Relaxed surfaces of SiMoGe (P4/nmm)

Miller indices refer to the conventional cell with roughly a = 3.3 Å, c = 8.0 Å. A slab's termination, or an adsorbate's site, needn't be the most stable one. Unless it was free, the lattice is the bulk crystal's, which may come from another functional.

A (001) slab (4 Ge, 4 Mo and 4 Si atoms), relaxed in RPBE:
12
Lattice="3.2912 0 0 0 3.2912 0 0 0 29.3368" pbc="T T F"
Ge 0.823 0.823 7.275
Mo 2.468 2.468 8.678
Si 0.823 0.823 9.92
Si 2.468 2.468 11.232
Mo 0.823 0.823 12.543
Ge 2.468 2.468 13.895
Ge 0.823 0.823 15.442
Mo 2.468 2.468 16.794
Si 0.823 0.823 18.105
Si 2.468 2.468 19.417
Mo 0.823 0.823 20.659
Ge 2.468 2.468 22.062

A (001) slab with H added as an adsorbate (16 Ge, 1 H, 16 Mo and 16 Si atoms), relaxed in RPBE with the first 24 atoms held:
49
Lattice="6.5823 0 0 0 6.5823 0 0 0 29.3368" pbc="T T F"
Ge 0.823 0.823 6.025
Ge 4.114 0.823 6.025
Ge 0.823 4.114 6.025
Ge 4.114 4.114 6.025
Mo 2.468 2.468 7.428
Mo 5.76 2.468 7.428
Mo 2.468 5.76 7.428
Mo 5.76 5.76 7.428
Si 0.823 0.823 8.67
Si 4.114 0.823 8.67
Si 0.823 4.114 8.67
Si 4.114 4.114 8.67
Si 2.468 2.468 9.982
Si 5.76 2.468 9.982
Si 2.468 5.76 9.982
Si 5.76 5.76 9.982
Mo 0.823 0.823 11.293
Mo 4.114 0.823 11.293
Mo 0.823 4.114 11.293
Mo 4.114 4.114 11.293
Ge 2.468 2.468 12.645
Ge 5.76 2.468 12.645
Ge 2.468 5.76 12.645
Ge 5.76 5.76 12.645
Ge 0.822 0.822 14.192
Ge 4.115 0.822 14.192
Ge 0.822 4.115 14.192
Ge 4.115 4.115 14.192
Mo 2.468 2.468 15.528
Mo 5.76 2.468 15.546
Mo 2.468 5.76 15.546
Mo 5.76 5.76 15.552
Si 0.826 0.826 16.853
Si 4.111 0.826 16.853
Si 0.826 4.111 16.853
Si 4.111 4.111 16.853
Si 2.468 2.468 18.13
Si 5.76 2.468 18.193
Si 2.468 5.76 18.193
Si 5.76 5.76 18.155
Mo 0.835 0.835 19.415
Mo 4.101 0.835 19.415
Mo 0.835 4.101 19.415
Mo 4.101 4.101 19.415
Ge 5.76 5.76 20.747
Ge 2.468 2.468 20.83
Ge 5.76 2.468 20.894
Ge 2.468 5.76 20.894
H 2.468 2.468 22.398

A (001) slab with H added as an adsorbate (16 Ge, 1 H, 16 Mo and 16 Si atoms), relaxed in RPBE with the first 24 atoms held:
49
Lattice="6.5823 0 0 0 6.5823 0 0 0 29.3368" pbc="T T F"
Ge 0.823 0.823 6.025
Ge 4.114 0.823 6.025
Ge 0.823 4.114 6.025
Ge 4.114 4.114 6.025
Mo 2.468 2.468 7.428
Mo 5.76 2.468 7.428
Mo 2.468 5.76 7.428
Mo 5.76 5.76 7.428
Si 0.823 0.823 8.67
Si 4.114 0.823 8.67
Si 0.823 4.114 8.67
Si 4.114 4.114 8.67
Si 2.468 2.468 9.982
Si 5.76 2.468 9.982
Si 2.468 5.76 9.982
Si 5.76 5.76 9.982
Mo 0.823 0.823 11.293
Mo 4.114 0.823 11.293
Mo 0.823 4.114 11.293
Mo 4.114 4.114 11.293
Ge 2.468 2.468 12.645
Ge 5.76 2.468 12.645
Ge 2.468 5.76 12.645
Ge 5.76 5.76 12.645
Ge 0.823 0.823 14.187
Ge 4.114 0.823 14.194
Ge 0.823 4.114 14.194
Ge 4.114 4.114 14.192
Mo 2.466 2.466 15.54
Mo 5.761 2.466 15.54
Mo 2.466 5.761 15.54
Mo 5.761 5.761 15.54
Si 0.823 0.823 16.836
Si 4.114 0.823 16.861
Si 0.823 4.114 16.861
Si 4.114 4.114 16.855
Si 2.463 2.463 18.176
Si 5.764 2.463 18.176
Si 2.463 5.764 18.176
Si 5.764 5.764 18.176
Mo 0.823 0.823 19.436
Mo 4.114 4.114 19.351
Mo 4.114 0.823 19.454
Mo 0.823 4.114 19.454
Ge 2.473 2.473 20.838
Ge 5.755 2.473 20.838
Ge 2.473 5.755 20.838
Ge 5.755 5.755 20.838
H 0.823 0.823 21.219

A (001) slab with Cl added as an adsorbate (1 Cl, 16 Ge, 16 Mo and 16 Si atoms), relaxed in RPBE with the first 24 atoms held:
49
Lattice="6.5823 0 0 0 6.5823 0 0 0 29.3368" pbc="T T F"
Ge 0.823 0.823 6.025
Ge 4.114 0.823 6.025
Ge 0.823 4.114 6.025
Ge 4.114 4.114 6.025
Mo 2.468 2.468 7.428
Mo 5.76 2.468 7.428
Mo 2.468 5.76 7.428
Mo 5.76 5.76 7.428
Si 0.823 0.823 8.67
Si 4.114 0.823 8.67
Si 0.823 4.114 8.67
Si 4.114 4.114 8.67
Si 2.468 2.468 9.982
Si 5.76 2.468 9.982
Si 2.468 5.76 9.982
Si 5.76 5.76 9.982
Mo 0.823 0.823 11.293
Mo 4.114 0.823 11.293
Mo 0.823 4.114 11.293
Mo 4.114 4.114 11.293
Ge 2.468 2.468 12.645
Ge 5.76 2.468 12.645
Ge 2.468 5.76 12.645
Ge 5.76 5.76 12.645
Ge 0.822 0.822 14.19
Ge 4.114 0.822 14.19
Ge 0.822 4.114 14.19
Ge 4.114 4.114 14.19
Mo 2.468 2.468 15.528
Mo 5.759 2.468 15.543
Mo 2.468 5.759 15.543
Mo 5.759 5.759 15.545
Si 0.824 0.824 16.851
Si 4.112 0.824 16.851
Si 0.824 4.112 16.851
Si 4.112 4.112 16.851
Si 2.468 2.468 18.12
Si 5.759 5.759 18.143
Si 5.759 2.468 18.202
Si 2.468 5.759 18.202
Mo 0.832 0.832 19.409
Mo 4.104 0.832 19.409
Mo 0.832 4.104 19.409
Mo 4.104 4.104 19.409
Ge 5.759 5.759 20.719
Ge 2.468 2.468 20.801
Ge 5.76 2.468 20.934
Ge 2.468 5.76 20.934
Cl 2.466 2.466 23.056
